Relaxed surfaces of ScAlN2 (Pna21)

Miller indices refer to the conventional cell with roughly a = 5.8 Å, b = 6.8 Å, c = 5.0 Å. A slab's termination, or an adsorbate's site, needn't be the most stable one. Unless it was free, the lattice is the bulk crystal's, which may come from another functional.

A (100) slab (8 Al, 16 N and 8 Sc atoms), relaxed in r2SCAN+rVV10:
32
Lattice="4.9509 0 0 0 6.7647 0 0 0 24.6778" pbc="T T F"
Sc 2.523 0.894 7.435
N 4.498 0.964 7.516
N 4.428 4.149 7.767
Al 2.67 4.234 7.991
Al 0.043 2.522 8.429
N 1.941 2.615 8.384
Sc 4.931 5.971 8.51
N 2.149 5.904 8.579
N 4.614 2.386 10.352
Sc 2.472 2.466 10.414
Al 2.573 5.926 10.494
N 4.441 6.031 10.555
N 1.96 0.707 11.317
Al 0.079 0.832 11.369
Sc 4.939 4.206 11.365
N 2.148 4.308 11.418
Sc 2.463 0.824 13.312
N 4.624 0.925 13.26
Al 2.554 4.214 13.309
N 4.435 4.089 13.361
N 1.966 2.649 14.123
Al 0.097 2.544 14.184
N 2.139 5.769 14.326
Sc 4.947 5.848 14.263
N 4.624 2.522 16.098
Sc 2.455 2.588 16.168
Al 2.518 5.904 16.249
N 4.416 5.997 16.293
Al 0.194 0.851 16.687
N 1.953 0.767 16.911
Sc 0.048 4.276 17.243
N 2.022 4.346 17.162

A (210) slab (16 Al, 32 N and 16 Sc atoms), relaxed in r2SCAN+rVV10 with the first 25 atoms held:
64
Lattice="4.9509 0 0 0 14.7028 0 0 0 24.9695" pbc="T T F"
N 2.14 10.078 10.409
N 4.616 13.869 10.68
Sc 2.465 13.989 10.67
Sc 4.94 1.249 10.996
N 2.14 1.369 10.986
Sc 2.465 5.07 11.337
N 4.616 5.16 11.258
N 1.964 7.075 11.443
Al 0.081 7.003 11.568
Al 2.557 10.901 12.092
N 4.439 11.041 12.127
N 1.964 12.675 12.188
Al 0.081 12.815 12.223
Al 2.557 2.01 12.746
N 4.439 1.938 12.872
Sc 4.94 3.943 12.977
N 2.14 3.853 13.057
N 4.616 7.644 13.328
Sc 2.465 7.764 13.319
Sc 4.94 9.727 13.644
N 2.14 9.847 13.634
N 4.616 13.638 13.906
Sc 2.465 13.548 13.986
N 1.964 0.85 14.091
Al 0.081 0.778 14.216
Sc 4.949 1.693 7.656
N 4.426 14.474 7.662
N 2.045 1.618 7.808
Al 2.64 14.609 7.8
Sc 2.465 5.532 8.025
N 4.557 5.498 8.097
Sc 4.924 7.465 8.323
N 2.098 7.516 8.36
Sc 2.493 11.232 8.672
N 4.51 11.355 8.705
N 1.948 13.22 8.773
Al 0.045 13.183 8.88
Al 2.544 2.453 9.43
N 4.436 2.579 9.445
N 1.956 4.236 9.517
Al 0.063 4.374 9.556
Al 2.543 8.204 10.075
N 4.439 8.13 10.181
Sc 4.921 10.163 10.331
Al 2.533 4.666 14.742
N 4.427 4.782 14.777
N 1.958 6.444 14.834
Al 0.07 6.557 14.868
N 4.419 10.33 15.548
Al 2.543 10.397 15.462
N 2.136 12.269 15.711
Sc 4.943 12.333 15.663
N 4.624 1.564 15.979
Sc 2.438 1.664 15.995
Sc 0.016 3.644 16.344
N 2.04 3.688 16.269
N 4.524 7.272 16.54
Al 0.163 8.987 16.549
Sc 2.466 7.206 16.677
N 1.949 9.13 16.675
Al 2.638 13.386 17.112
Al 0.17 0.24 17.192
N 4.407 13.318 17.335
N 1.934 0.296 17.429

A (110) slab (12 Al, 24 N and 12 Sc atoms), relaxed in r2SCAN+rVV10 with the first 16 atoms held:
48
Lattice="4.9509 0 0 0 8.882 0 0 0 27.2831" pbc="T T F"
N 2.14 4.116 11.834
Sc 4.94 4.004 11.879
N 4.616 1.922 12.199
Sc 2.465 2.034 12.153
Sc 4.94 7.167 12.967
N 2.14 7.104 13.07
Al 2.557 5.253 13.323
N 4.439 5.222 13.464
N 1.964 1.232 13.994
Al 0.081 1.376 13.985
Al 2.557 8.392 14.431
N 4.439 8.536 14.422
N 1.964 4.546 14.952
Al 0.081 4.515 15.093
N 4.616 2.664 15.346
Sc 2.465 2.601 15.449
Sc 4.945 0.118 7.558
N 2.092 0.168 7.592
Sc 2.46 7.066 7.781
N 4.565 7.058 7.859
Sc 0.021 3.423 8.587
N 2.051 3.314 8.727
Al 2.52 1.482 8.919
N 4.442 1.473 9.033
N 1.957 6.346 9.608
Al 0.07 6.502 9.605
Al 2.537 4.602 10.021
N 4.433 4.756 10.011
N 1.964 0.808 10.595
Al 0.083 0.78 10.708
N 4.618 7.802 10.963
Sc 2.459 7.744 11.054
Sc 4.938 7.709 16.218
N 2.139 7.835 16.205
N 4.615 5.643 16.601
Sc 2.451 5.776 16.567
N 2.138 1.906 17.447
Sc 4.95 1.985 17.403
N 4.427 0.021 17.825
Al 2.556 0.055 17.751
Al 0.043 5.051 18.448
Al 2.659 3.301 18.522
N 1.934 4.962 18.455
N 4.417 3.337 18.777
Al 0.168 7.951 19.195
N 1.952 8.137 19.303
N 4.507 6.345 19.729
Sc 2.491 6.336 19.923

A (320) slab (28 Al, 56 N and 28 Sc atoms), relaxed in r2SCAN+rVV10:
112
Lattice="4.9509 0 0 0 23.3316 0 0 0 25.247" pbc="T T F"
Sc 2.477 17.658 7.514
N 1.948 19.571 7.508
N 1.946 2.287 7.602
Sc 4.944 8.406 7.592
Sc 2.459 12.106 7.577
Sc 4.916 14.065 7.626
N 4.544 17.718 7.569
N 2.045 8.364 7.748
N 4.558 12.091 7.659
N 2.095 14.116 7.668
N 4.419 0.608 7.76
Al 0.179 2.246 7.846
Al 0.176 19.421 7.841
N 4.426 6.511 7.886
Al 2.645 0.684 7.963
Al 2.64 6.673 8.003
N 4.625 3.507 9.117
Sc 2.469 20.7 9.108
Sc 2.478 3.452 9.163
Al 0.075 5.386 9.225
N 1.951 5.46 9.159
N 1.953 11.061 9.242
N 4.616 20.603 9.179
Al 2.542 9.288 9.314
N 4.43 9.407 9.308
Al 0.063 11.185 9.261
Al 2.542 14.931 9.32
Sc 4.938 22.728 9.295
N 2.138 22.85 9.314
N 4.433 14.838 9.437
N 2.156 16.812 9.427
Sc 4.933 16.844 9.387
N 1.957 14.005 10.832
N 1.969 19.662 10.841
Sc 4.939 2.396 10.942
N 4.616 12.075 10.913
Al 0.09 19.788 10.885
Al 2.564 0.439 10.987
N 2.154 2.326 11.006
N 4.612 6.125 10.981
Sc 2.465 6.261 11
Sc 4.931 8.237 10.953
N 2.146 8.372 10.973
Sc 2.469 12.024 10.978
Al 0.08 13.927 10.958
Al 2.557 17.887 10.974
N 4.439 18.026 11.013
N 4.453 0.38 11.089
N 4.623 20.849 12.413
Sc 2.472 20.777 12.501
N 1.973 22.792 12.463
Al 2.556 3.294 12.632
N 4.442 3.444 12.638
N 1.966 5.076 12.609
Al 0.08 5.226 12.615
N 4.611 14.813 12.603
Sc 2.469 14.94 12.573
N 2.136 17.038 12.644
Al 0.089 22.707 12.561
Al 2.564 9.144 12.686
Sc 4.947 11.074 12.746
Sc 4.944 16.911 12.674
N 4.448 9.059 12.784
N 2.148 11.003 12.834
Sc 4.941 2.259 14.247
N 4.63 6.194 14.241
N 1.978 8.14 14.158
N 1.964 13.825 14.234
N 4.621 0.148 14.274
Sc 2.456 0.283 14.294
N 2.137 2.395 14.266
Sc 2.463 6.124 14.305
Al 0.089 8.081 14.26
Al 0.082 13.965 14.273
Al 2.556 17.924 14.289
N 2.14 19.776 14.334
Sc 4.944 19.827 14.269
Al 2.565 12.064 14.362
N 4.445 12.189 14.406
N 4.432 17.846 14.415
N 4.631 15.039 15.82
N 1.958 17.013 15.81
N 4.613 9.001 15.933
Sc 2.457 15.007 15.86
Al 0.066 16.92 15.927
N 1.954 22.444 15.939
Al 0.067 22.563 15.933
Al 2.551 3.133 16.022
Sc 2.463 9.123 15.952
Al 2.538 20.666 15.986
N 4.428 20.79 16.005
N 4.427 3.059 16.088
N 2.149 5.012 16.13
Sc 0.003 5.067 16.084
N 2.141 11.248 16.067
Sc 4.944 11.151 16.139
Al 0.165 1.847 17.244
Al 0.169 7.835 17.284
N 1.951 2.009 17.361
Al 2.654 6.274 17.401
Al 2.651 12.43 17.406
N 4.521 0.156 17.499
N 1.943 7.912 17.487
N 4.421 6.233 17.645
N 4.57 17.735 17.579
Sc 2.441 17.787 17.62
N 2.082 19.76 17.588
Sc 2.468 0.114 17.655
N 4.423 12.281 17.739
N 2.069 14.133 17.677
Sc 0.001 14.193 17.732
Sc 4.934 19.745 17.67

A (010) slab (8 Al, 16 N and 8 Sc atoms), relaxed in r2SCAN+rVV10:
32
Lattice="4.9509 0 0 0 5.7558 0 0 0 26.9546" pbc="T T F"
Sc 0.018 3.394 7.484
N 2.07 3.432 7.498
N 4.437 5.31 7.711
Al 2.657 5.095 7.867
Al 0.073 0.444 9.233
N 1.951 0.366 9.177
Sc 2.461 2.357 9.217
N 4.632 2.341 9.301
Al 0.077 3.346 10.898
N 4.608 5.227 10.852
N 1.96 3.257 11.03
Sc 2.457 5.248 10.996
N 4.434 2.566 12.502
Sc 4.933 0.573 12.642
Al 2.553 2.479 12.623
N 2.134 0.614 12.764
N 2.134 3.492 14.191
Sc 4.933 3.451 14.313
Al 2.553 5.357 14.331
N 4.434 5.444 14.453
N 1.96 0.379 15.924
Sc 2.457 2.37 15.959
Al 0.077 0.468 16.056
N 4.608 2.349 16.103
Al 0.073 3.322 17.722
Sc 2.461 5.235 17.738
N 4.632 5.219 17.654
N 1.951 3.244 17.778
Al 2.657 2.217 19.087
N 4.437 2.432 19.243
Sc 0.018 0.516 19.47
N 2.07 0.554 19.457

A (120) slab (16 Al, 32 N and 16 Sc atoms), relaxed in r2SCAN+rVV10:
64
Lattice="4.9509 0 0 0 13.3521 0 0 0 24.9369" pbc="T T F"
N 1.94 11.585 7.489
Sc 0.035 1.634 7.635
N 2.03 1.751 7.641
Sc 0.055 4.988 7.644
N 1.944 8.101 7.677
N 2.028 4.952 7.869
Al 0.2 8.238 7.932
Al 0.21 11.57 7.904
Sc 2.483 9.884 8.46
N 4.612 9.911 8.471
Sc 2.457 13.258 8.495
Al 2.515 3.3 8.59
Al 2.516 6.602 8.59
N 4.406 6.713 8.561
N 4.619 13.181 8.619
N 4.44 3.302 8.693
N 1.968 3.166 10.396
Al 0.089 3.181 10.5
N 2.132 6.693 10.505
N 1.96 13.085 10.538
Al 0.093 13.233 10.515
Sc 4.94 6.578 10.596
Sc 0.004 9.949 10.604
N 2.139 9.931 10.65
N 4.613 1.529 11.349
Sc 2.467 1.489 11.47
Sc 2.461 4.828 11.466
Al 2.551 8.268 11.495
Al 2.553 11.602 11.499
N 4.438 11.736 11.455
N 4.619 4.734 11.553
N 4.438 8.263 11.658
N 1.962 8.159 13.279
Al 0.077 4.821 13.438
Al 0.076 8.154 13.442
N 2.143 11.689 13.384
Sc 4.943 1.582 13.467
N 1.963 4.687 13.482
Sc 4.936 11.595 13.471
N 2.138 1.541 13.588
Sc 2.479 6.474 14.333
N 4.615 6.492 14.287
Sc 2.465 9.845 14.341
Al 2.568 3.189 14.422
N 4.436 3.338 14.399
N 4.607 9.729 14.431
Al 2.564 13.242 14.437
N 4.444 13.257 14.541
N 1.964 13.121 16.244
N 2.144 3.242 16.318
Al 0.04 9.821 16.347
Al 0.04 13.123 16.347
Sc 4.932 3.165 16.442
N 1.931 9.71 16.375
Sc 0.007 6.539 16.477
N 2.137 6.512 16.466
Al 2.686 4.853 17.033
Al 2.676 8.185 17.005
N 4.503 11.47 17.068
N 4.506 1.32 17.296
Sc 2.511 1.437 17.302
N 4.419 8.322 17.26
Sc 2.53 11.435 17.293
N 4.416 4.838 17.448

A (100) slab (12 Al, 24 N and 12 Sc atoms), relaxed in r2SCAN+rVV10 with the first 20 atoms held:
48
Lattice="4.9509 0 0 0 6.7647 0 0 0 30.4337" pbc="T T F"
Sc 4.94 4.222 11.434
N 2.14 4.336 11.472
Sc 2.465 0.839 13.244
N 4.616 0.954 13.206
Al 2.557 4.237 13.343
N 4.439 4.122 13.43
N 1.964 2.643 14.126
Al 0.081 2.528 14.213
N 2.14 5.811 14.35
Sc 4.94 5.925 14.312
N 4.616 2.429 16.084
Sc 2.465 2.543 16.122
Al 2.557 5.91 16.221
N 4.439 6.025 16.308
N 1.964 0.739 17.004
Al 0.081 0.855 17.091
Sc 4.94 4.222 17.19
N 2.14 4.336 17.228
Sc 2.465 0.839 19
N 4.616 0.954 18.962
Sc 2.526 0.892 7.453
N 4.499 0.961 7.539
N 4.428 4.149 7.718
Al 2.672 4.233 7.956
Al 0.041 2.536 8.424
N 1.94 2.625 8.381
Sc 4.932 5.954 8.507
N 2.149 5.889 8.576
N 4.61 2.429 10.35
Sc 2.468 2.511 10.408
Al 2.572 5.925 10.486
N 4.441 6.024 10.553
N 1.955 0.731 11.263
Al 0.072 0.85 11.333
Al 2.547 4.232 19.101
N 4.431 4.113 19.171
Al 0.097 2.543 19.947
N 1.966 2.642 19.881
Sc 4.943 5.894 20.025
N 2.134 5.812 20.084
N 4.625 2.507 21.857
Sc 2.457 2.571 21.927
Al 2.517 5.919 22.01
N 4.415 6.008 22.053
Al 0.197 0.851 22.478
N 1.952 0.767 22.715
N 2.024 4.343 22.895
Sc 0.051 4.275 22.981
